Relaxed point defects in Cd2ZnSe3 (Imm2)

Each is one defect in a periodic cell, named by the atoms that it adds and removes. Nearby atoms may have rearranged, and its site needn't be the most stable one. Unless it was free, the lattice is the bulk crystal's, which may come from another functional.

Zn in place of one Se atom (Cd16Se23Zn9, charge +3, atomic moments summing to 0.5 μB), relaxed in r2SCAN+rVV10:
48
Lattice="8.358 0 -5.9759 -8.358 0 -5.9759 0 12.61 0" pbc="T T T"
Se -2.043 8.307 -10.306
Se 2.041 8.307 -10.305
Se -2.004 4.277 -10.231
Se 2.004 4.276 -10.233
Zn -2.706 6.341 -9.214
Zn 2.705 6.339 -9.215
Cd -2.144 10.564 -8.95
Cd 2.141 10.564 -8.951
Cd -2.231 1.88 -8.931
Cd 2.231 1.88 -8.929
Zn 0.001 4.365 -8.672
Se -0.001 2.004 -7.453
Se -4.356 6.327 -7.521
Se 4.354 6.329 -7.52
Se -4.202 10.67 -7.374
Se -0.001 10.681 -7.436
Se 4.2 10.672 -7.376
Se -4.279 1.977 -7.35
Se 4.278 1.98 -7.348
Cd -4.137 4.181 -6.032
Cd 4.136 4.185 -6.03
Cd -4.251 8.493 -5.985
Cd 4.249 8.497 -5.986
Zn -4.175 0 -5.93
Zn 4.175 0.001 -5.93
Cd 0 4.248 -5.932
Zn 0 12.589 -5.933
Cd -0.001 8.86 -5.639
Se -2.077 0.022 -4.656
Se 2.077 0.022 -4.656
Se -6.275 12.566 -4.664
Se 6.275 12.565 -4.664
Se -2.112 4.345 -4.401
Se 2.11 4.345 -4.4
Se -2.164 8.312 -4.388
Se 2.162 8.312 -4.389
Cd -2.03 2.073 -3.031
Cd 2.029 2.073 -3.032
Zn -2.015 6.33 -3.001
Zn 2.012 6.331 -3.001
Cd -2.086 10.584 -2.991
Cd 2.085 10.583 -2.991
Se -0.001 6.347 -1.657
Se 0 1.997 -1.377
Se 0 10.614 -1.398
Cd -0.001 4.26 -0.135
Cd -0.001 8.392 -0.029
Zn 0 12.599 -0.003

Zn in place of one Se atom (Cd16Se23Zn9, charge -1, atomic moments summing to 0.5 μB), relaxed in r2SCAN+rVV10:
48
Lattice="8.358 0 -5.9759 -8.358 0 -5.9759 0 12.61 0" pbc="T T T"
Cd -0.063 4.263 -11.876
Cd 0.044 8.328 -11.9
Se -1.992 8.172 -10.219
Se 1.871 4.593 -10.064
Cd -2.199 2.045 -8.976
Cd 1.961 2.163 -9
Cd -2.038 10.508 -8.996
Cd 2.121 10.65 -9.018
Zn -2.215 6.076 -8.777
Zn 2.209 6.851 -8.55
Zn 0.029 5.855 -7.944
Se -4.331 6.248 -7.574
Se 4.405 6.401 -7.612
Se -0.099 1.794 -7.403
Se 4.08 1.951 -7.418
Se 0.052 10.549 -7.396
Se 4.247 10.544 -7.434
Se -4.152 10.625 -7.402
Se -4.258 2.086 -7.3
Cd 0.579 8.056 -6.631
Cd -0.234 4.112 -6.129
Cd 4.021 4.246 -6.104
Zn -4.181 0.017 -6.005
Cd -3.97 8.37 -6.011
Zn 4.155 12.546 -6.031
Cd 4.326 8.395 -5.86
Zn -0.016 12.482 -5.942
Cd -4.41 4.303 -5.781
Se -6.29 0.09 -4.685
Se -1.716 8.198 -4.684
Se 6.227 12.58 -4.667
Se -2.112 12.543 -4.618
Se 2.088 12.571 -4.63
Se 6.083 4.238 -4.456
Se 1.942 4.285 -4.477
Se -6.107 8.415 -4.456
Se 2.118 8.276 -4.419
Se -2.192 4.251 -4.349
Zn -1.969 6.36 -3.11
Cd -2.035 10.331 -3.138
Cd -2.129 2.007 -2.968
Cd 2.069 2.087 -3.032
Zn 2.044 6.261 -3.043
Cd 2.078 10.486 -2.992
Se 0.016 6.287 -1.64
Se -0.017 2.027 -1.382
Se -0.028 10.562 -1.393
Zn -0.037 12.598 -0.033

Zn in place of one Se atom (Cd16Se23Zn9, charge -3, atomic moments summing to 0.5 μB), loosely relaxed in r2SCAN+rVV10:
48
Lattice="8.358 0 -5.9759 -8.358 0 -5.9759 0 12.61 0" pbc="T T T"
Cd -0.011 4.259 -11.875
Cd 0.003 8.358 -11.9
Se -2.162 4.422 -10.354
Se -2.161 8.373 -10.392
Se 2.108 4.437 -10.312
Cd -2.016 2.186 -8.981
Cd 1.99 2.171 -8.989
Cd -2.016 10.593 -8.976
Cd 2.018 10.589 -8.973
Zn -2.005 6.589 -8.609
Zn 2.035 6.675 -8.559
Zn 0.036 5.382 -8.218
Se -4.28 6.346 -7.619
Se 4.314 6.355 -7.621
Se -4.13 1.985 -7.368
Se 4.113 1.965 -7.387
Se -4.163 10.617 -7.406
Se 4.165 10.604 -7.402
Se -0.009 1.886 -7.299
Se -0.001 10.392 -7.32
Cd 0 7.615 -6.896
Zn -0.008 12.443 -6.057
Cd 4.15 4.249 -6.023
Cd -4.199 4.264 -5.983
Cd -0.004 4.365 -5.96
Cd -4.04 8.38 -5.954
Zn -4.161 12.592 -5.972
Zn 4.153 12.583 -5.973
Cd 4.063 8.373 -5.934
Se -6.279 0.052 -4.651
Se 6.266 0.058 -4.647
Se -2.086 12.535 -4.612
Se 2.076 12.538 -4.615
Se -1.847 8.25 -4.543
Se 1.868 8.251 -4.527
Se -6.176 8.381 -4.433
Se -2.123 4.266 -4.314
Se 2.116 4.267 -4.31
Cd -2.123 2.015 -2.985
Cd 2.121 2.015 -2.984
Zn -2.033 6.365 -3.03
Zn 2.062 6.364 -3.018
Cd -2.097 10.373 -3.045
Cd 2.094 10.38 -3.041
Se 0.009 6.303 -1.622
Se -0.003 2.016 -1.392
Se -0.003 10.598 -1.403
Zn -0.009 12.608 -0.021

One interstitial Cd atom (Cd33Se48Zn16, charge +2), relaxed in r2SCAN+rVV10:
97
Lattice="8.358 0 -11.9518 8.358 0 11.9518 8.358 -12.61 0" pbc="T T T"
Se 14.612 -8.332 -10.39
Se 10.381 -4.298 -10.404
Cd 14.635 -10.562 -8.979
Cd 10.307 -1.891 -8.965
Cd 12.538 -4.108 -8.902
Se 12.534 -6.394 -7.567
Se 12.538 -10.621 -7.395
Se 16.717 -10.613 -7.385
Se 8.307 -1.995 -7.346
Se 12.538 -1.986 -7.342
Zn 16.695 -12.585 -5.971
Cd 16.732 -8.382 -5.988
Cd 8.348 -4.26 -6.002
Zn 4.179 0.001 -5.978
Cd 12.538 -8.55 -5.816
Cd 12.538 -4.291 -5.753
Se 14.62 -12.59 -4.655
Se 18.79 -12.605 -4.655
Se 10.406 -8.296 -4.361
Se 14.669 -8.296 -4.361
Se 18.814 -8.303 -4.4
Se 6.265 -4.304 -4.403
Se 10.384 -4.291 -4.338
Se 14.692 -4.291 -4.337
Cd 10.434 -10.556 -2.982
Cd 14.641 -10.556 -2.983
Cd 18.81 -10.535 -3.002
Zn 10.446 -6.307 -2.965
Zn 14.628 -6.307 -2.964
Cd 6.262 -2.054 -3.039
Cd 10.452 -2.022 -2.973
Cd 14.623 -2.022 -2.973
Se 8.342 -6.325 -1.666
Se 12.537 -6.294 -1.666
Se 16.733 -6.326 -1.666
Se 8.344 -10.606 -1.404
Se 12.538 -10.597 -1.413
Se 16.731 -10.606 -1.405
Se 20.896 -10.629 -1.411
Se 4.181 -1.969 -1.425
Se 8.332 -1.956 -1.417
Se 12.538 -2.004 -1.387
Se 16.744 -1.956 -1.418
Cd 4.183 -4.248 -0.167
Cd 20.896 -8.38 -0.052
Cd 8.522 -4.218 -0.142
Cd 16.555 -4.218 -0.143
Zn 8.342 -12.585 0
Zn 12.538 -12.588 -0.029
Zn 16.732 -12.585 0
Zn 20.895 -12.609 0.001
Cd 8.364 -8.377 -0.007
Cd 12.537 -8.362 -0.022
Cd 16.711 -8.377 -0.008
Cd 12.538 -4.249 0.002
Se 10.453 -12.552 1.292
Se 14.622 -12.552 1.292
Se 18.808 -12.606 1.316
Se 22.982 -12.606 1.316
Se 10.452 -8.288 1.575
Se 14.623 -8.288 1.573
Se 18.82 -8.332 1.56
Se 6.338 -4.298 1.551
Se 10.447 -4.297 1.607
Se 14.629 -4.296 1.606
Cd 18.798 -10.562 2.973
Cd 10.439 -10.51 2.976
Cd 14.636 -10.51 2.976
Zn 6.356 -6.408 2.982
Zn 18.71 -6.405 2.977
Zn 10.46 -6.312 2.978
Zn 14.61 -6.311 2.976
Cd 10.476 -2.037 2.97
Cd 14.599 -2.037 2.97
Cd 6.411 -1.891 2.987
Se 8.38 -6.318 4.317
Se 12.536 -6.301 4.298
Se 16.691 -6.318 4.316
Se 12.538 -10.601 4.555
Se 16.717 -10.613 4.567
Se 8.411 -1.994 4.607
Se 12.538 -1.998 4.587
Cd 12.539 -4.251 5.947
Zn 16.738 -12.585 5.981
Cd 12.538 -8.351 5.951
Cd 16.702 -8.383 5.963
Cd 8.37 -4.26 5.951
Zn 12.537 -12.456 6.085
Se 14.643 -12.606 7.296
Se 18.814 -12.59 7.297
Se 10.453 -4.304 7.549
Se 14.62 -8.304 7.551
Zn 10.438 -6.298 8.927
Zn 14.639 -6.3 8.926
Cd 10.457 -2.054 8.913
Cd 14.624 -10.536 8.95
Se 12.539 -6.334 10.243

Se in place of one Zn atom (Cd32Se49Zn15, charge +2), relaxed in r2SCAN+rVV10:
96
Lattice="8.358 0 -11.9518 8.358 0 11.9518 8.358 -12.61 0" pbc="T T T"
Se 14.6 -8.297 -10.371
Se 10.477 -4.314 -10.37
Zn 10.451 -6.309 -8.952
Zn 14.623 -6.301 -8.952
Cd 14.612 -10.466 -8.904
Cd 10.463 -2.146 -8.902
Se 12.538 -6.305 -7.632
Se 12.51 -10.61 -7.363
Se 16.717 -10.623 -7.37
Se 8.358 -1.988 -7.37
Se 12.566 -1.999 -7.363
Cd 12.534 -8.353 -5.98
Cd 16.717 -8.359 -5.984
Cd 8.359 -4.252 -5.984
Cd 12.543 -4.256 -5.979
Zn 4.19 -0.001 -5.979
Zn 8.358 0 -5.957
Zn 12.527 0 -5.977
Se 6.265 0 -4.651
Se 10.452 -0.001 -4.651
Se 10.432 -8.296 -4.382
Se 14.626 -8.293 -4.392
Se 18.809 -8.293 -4.393
Se 6.267 -4.318 -4.393
Se 10.451 -4.318 -4.393
Se 14.644 -4.315 -4.382
Cd 10.582 -10.554 -3.074
Cd 14.5 -2.057 -3.071
Cd 14.655 -10.541 -3.015
Cd 18.781 -10.541 -3.015
Zn 6.264 -6.299 -2.984
Zn 10.453 -6.299 -2.984
Zn 14.622 -6.312 -2.984
Zn 18.811 -6.312 -2.984
Cd 6.297 -2.07 -3.015
Cd 10.423 -2.07 -3.015
Se 8.358 -6.319 -1.67
Se 12.537 -6.305 -1.674
Se 16.717 -6.292 -1.67
Se 8.363 -10.578 -1.445
Se 12.564 -10.601 -1.398
Se 16.718 -10.612 -1.396
Se 20.872 -10.601 -1.399
Se 4.206 -2.009 -1.398
Se 8.359 -1.999 -1.396
Se 12.514 -2.009 -1.398
Se 16.72 -2.034 -1.445
Zn 4.31 0 -0.067
Zn 12.408 0 -0.066
Cd 16.717 -8.365 -0.015
Cd 12.57 -8.344 -0.017
Cd 20.865 -8.344 -0.017
Cd 4.212 -4.266 -0.017
Cd 12.507 -4.266 -0.017
Cd 8.359 -4.246 -0.015
Se 0.004 -0.001 0.001
Zn 8.358 -0.001 -0.01
Cd 8.36 -8.259 0.076
Cd 16.717 -4.353 0.077
Se 6.295 0 1.341
Se 10.422 -0.001 1.34
Se 2.257 -0.001 1.398
Se 14.459 0.001 1.398
Se 10.477 -8.297 1.582
Se 14.637 -8.29 1.589
Se 18.798 -8.29 1.589
Se 6.279 -4.32 1.589
Se 10.44 -4.321 1.589
Se 14.599 -4.314 1.582
Cd 10.464 -10.465 3.05
Cd 14.643 -10.533 2.972
Cd 18.792 -10.534 2.971
Zn 10.451 -6.301 3
Zn 14.623 -6.309 3
Cd 6.285 -2.077 2.972
Cd 10.434 -2.077 2.971
Cd 14.612 -2.142 3.047
Se 8.358 -6.317 4.305
Se 12.538 -6.306 4.319
Se 16.717 -6.294 4.305
Se 12.566 -10.612 4.589
Se 16.717 -10.608 4.581
Se 8.359 -2.003 4.58
Se 12.511 -2 4.589
Cd 16.717 -8.353 5.947
Cd 8.359 -4.258 5.947
Zn 8.358 -0.001 5.945
Cd 12.544 -8.355 5.972
Cd 12.534 -4.257 5.971
Se 6.277 -0.001 7.285
Se 10.441 -0.001 7.283
Se 14.645 -8.296 7.57
Se 10.432 -4.315 7.569
Cd 14.5 -10.554 8.881
Cd 10.58 -2.057 8.878
Se 12.538 -6.305 10.278

One Zn vacancy (Cd32Se48Zn15, charge -2), relaxed in r2SCAN+rVV10:
95
Lattice="8.358 0 -11.9518 8.358 0 11.9518 8.358 -12.61 0" pbc="T T T"
Se 14.656 -8.311 -10.369
Se 10.418 -4.3 -10.37
Cd 14.611 -10.65 -9.058
Cd 10.464 -1.962 -9.06
Se 12.537 -6.306 -7.645
Se 12.55 -10.614 -7.373
Se 16.717 -10.611 -7.417
Se 8.358 -2 -7.417
Se 12.524 -1.997 -7.373
Cd 12.527 -8.371 -5.988
Cd 16.717 -8.387 -6.013
Cd 8.358 -4.224 -6.013
Cd 12.548 -4.24 -5.988
Zn 8.358 -0.001 -6.022
Se 6.277 -0.001 -4.665
Se 10.44 -0.001 -4.665
Se 10.45 -8.316 -4.375
Se 14.631 -8.296 -4.397
Se 18.802 -8.296 -4.396
Se 6.273 -4.315 -4.396
Se 10.444 -4.315 -4.397
Se 14.625 -4.295 -4.375
Cd 14.603 -10.549 -3.002
Cd 18.832 -10.55 -3.002
Zn 6.272 -6.312 -2.987
Zn 10.444 -6.312 -2.988
Zn 14.63 -6.299 -2.988
Cd 6.244 -2.062 -3.001
Cd 10.473 -2.062 -3.002
Cd 10.319 -10.555 -2.916
Cd 14.757 -2.055 -2.917
Se 8.358 -6.314 -1.657
Se 12.537 -6.305 -1.656
Se 16.716 -6.298 -1.657
Se 12.527 -10.628 -1.412
Se 16.717 -10.61 -1.417
Se 20.909 -10.629 -1.412
Se 4.167 -1.982 -1.412
Se 8.358 -2.002 -1.417
Se 12.55 -1.982 -1.412
Se 8.361 -10.798 -1.265
Se 16.716 -1.814 -1.265
Cd 8.361 -8.494 -0.109
Cd 16.714 -4.119 -0.11
Cd 12.507 -8.393 -0.013
Cd 16.717 -8.359 -0.016
Cd 20.928 -8.394 -0.013
Cd 8.358 -4.253 -0.016
Cd 4.146 -4.218 -0.013
Cd 12.568 -4.217 -0.013
Zn 8.358 -0.001 -0.005
Zn 4.135 0 0.064
Zn 12.58 -0.001 0.064
Se 2.029 0 1.207
Se 14.686 -0.001 1.208
Se 6.286 -0.001 1.319
Se 10.429 -0.001 1.319
Se 10.421 -8.31 1.584
Se 14.619 -8.305 1.581
Se 18.815 -8.305 1.58
Se 6.26 -4.307 1.58
Se 10.456 -4.306 1.581
Se 14.654 -4.301 1.583
Cd 10.465 -10.65 2.893
Cd 14.61 -1.962 2.894
Cd 14.615 -10.559 2.98
Cd 18.819 -10.558 2.98
Zn 6.271 -6.32 2.969
Zn 10.446 -6.32 2.971
Zn 14.628 -6.291 2.971
Zn 18.803 -6.291 2.969
Cd 6.256 -2.053 2.98
Cd 10.46 -2.052 2.98
Se 8.358 -6.295 4.311
Se 12.537 -6.306 4.31
Se 16.716 -6.316 4.311
Se 12.525 -10.614 4.579
Se 16.717 -10.614 4.574
Se 8.358 -1.996 4.574
Se 12.549 -1.998 4.58
Cd 12.549 -8.372 5.966
Cd 16.716 -8.371 5.978
Cd 8.358 -4.24 5.978
Cd 12.526 -4.24 5.966
Zn 4.2 -0.001 5.989
Zn 8.358 0 5.999
Zn 12.517 -0.001 5.989
Se 6.274 -0.001 7.324
Se 10.442 0 7.325
Se 14.626 -8.318 7.578
Se 10.449 -4.294 7.578
Cd 14.76 -10.558 9.037
Zn 10.444 -6.299 8.964
Cd 10.317 -2.054 9.037
Se 12.537 -6.306 10.296

One Cd vacancy (Cd31Se48Zn16, charge -2), loosely relaxed in r2SCAN+rVV10:
95
Lattice="8.358 0 -11.9518 8.358 0 11.9518 8.358 -12.61 0" pbc="T T T"
Se 10.46 -4.293 -10.351
Cd 14.642 -10.371 -9.05
Zn 14.637 -6.395 -9.024
Zn 10.452 -6.305 -8.957
Cd 10.454 -2.016 -8.978
Se 12.549 -6.306 -7.641
Se 12.574 -10.602 -7.387
Se 16.717 -10.609 -7.383
Se 8.359 -1.99 -7.367
Se 12.54 -1.991 -7.354
Zn 12.537 -12.588 -5.966
Zn 16.717 -12.582 -5.98
Cd 12.524 -8.36 -5.973
Cd 16.717 -8.364 -5.998
Cd 12.534 -4.259 -5.967
Cd 8.359 -4.237 -5.968
Se 14.63 -12.6 -4.631
Se 18.802 -12.6 -4.63
Se 10.453 -8.307 -4.369
Se 14.632 -8.289 -4.375
Se 18.801 -8.289 -4.376
Se 6.273 -4.316 -4.366
Se 10.444 -4.316 -4.365
Se 14.623 -4.3 -4.35
Cd 14.598 -10.534 -2.966
Cd 18.836 -10.534 -2.966
Cd 6.284 -2.062 -2.983
Cd 10.434 -2.062 -2.982
Cd 14.631 -2.026 -2.979
Cd 10.316 -10.535 -2.88
Zn 6.39 -6.314 -2.913
Zn 10.326 -6.315 -2.913
Zn 14.597 -6.307 -2.941
Zn 18.835 -6.307 -2.942
Se 12.507 -6.325 -1.644
Se 16.716 -6.298 -1.637
Se 8.358 -6.531 -1.538
Se 12.518 -10.581 -1.377
Se 16.717 -10.613 -1.389
Se 20.917 -10.581 -1.378
Se 4.185 -1.989 -1.38
Se 8.358 -2.03 -1.36
Se 12.532 -1.989 -1.38
Se 16.717 -1.958 -1.372
Se 8.359 -10.377 -1.186
Zn 8.358 -12.472 -0.054
Cd 8.358 -4.402 -0.082
Zn 12.521 -12.581 0.009
Zn 20.912 -12.581 0.009
Cd 16.716 -8.364 0.021
Cd 4.211 -4.266 -0.005
Cd 12.506 -4.266 -0.004
Cd 16.717 -4.22 0.005
Zn 8.358 -0.009 0.01
Cd 12.353 -8.35 0.107
Cd 21.08 -8.35 0.105
Se 10.443 -12.565 1.344
Se 14.625 -12.602 1.344
Se 18.807 -12.602 1.344
Se 22.989 -12.564 1.344
Se 10.157 -8.252 1.45
Se 6.558 -8.251 1.451
Se 14.587 -8.291 1.574
Se 18.846 -8.29 1.574
Se 6.292 -4.311 1.602
Se 10.425 -4.312 1.602
Se 14.616 -4.292 1.601
Cd 10.432 -10.372 2.902
Zn 10.436 -6.397 2.927
Cd 14.609 -10.526 2.989
Cd 18.824 -10.526 2.989
Zn 14.622 -6.305 2.995
Cd 6.275 -2.073 2.983
Cd 10.442 -2.073 2.983
Cd 14.622 -2.015 2.973
Se 8.357 -6.284 4.33
Se 12.524 -6.307 4.31
Se 16.716 -6.303 4.324
Se 12.501 -10.602 4.565
Se 16.717 -10.603 4.573
Se 8.359 -1.99 4.604
Se 12.535 -1.991 4.598
Zn 12.537 -12.588 5.985
Zn 16.716 -12.596 5.996
Cd 12.552 -8.36 5.979
Cd 16.717 -8.363 6.001
Cd 8.358 -4.256 5.996
Cd 12.541 -4.259 5.984
Se 14.624 -12.567 7.324
Se 18.808 -12.568 7.324
Se 14.622 -8.307 7.582
Se 10.453 -4.3 7.601
Cd 10.444 -2.026 8.972
Cd 14.761 -10.534 9.071
Se 12.567 -6.325 10.308
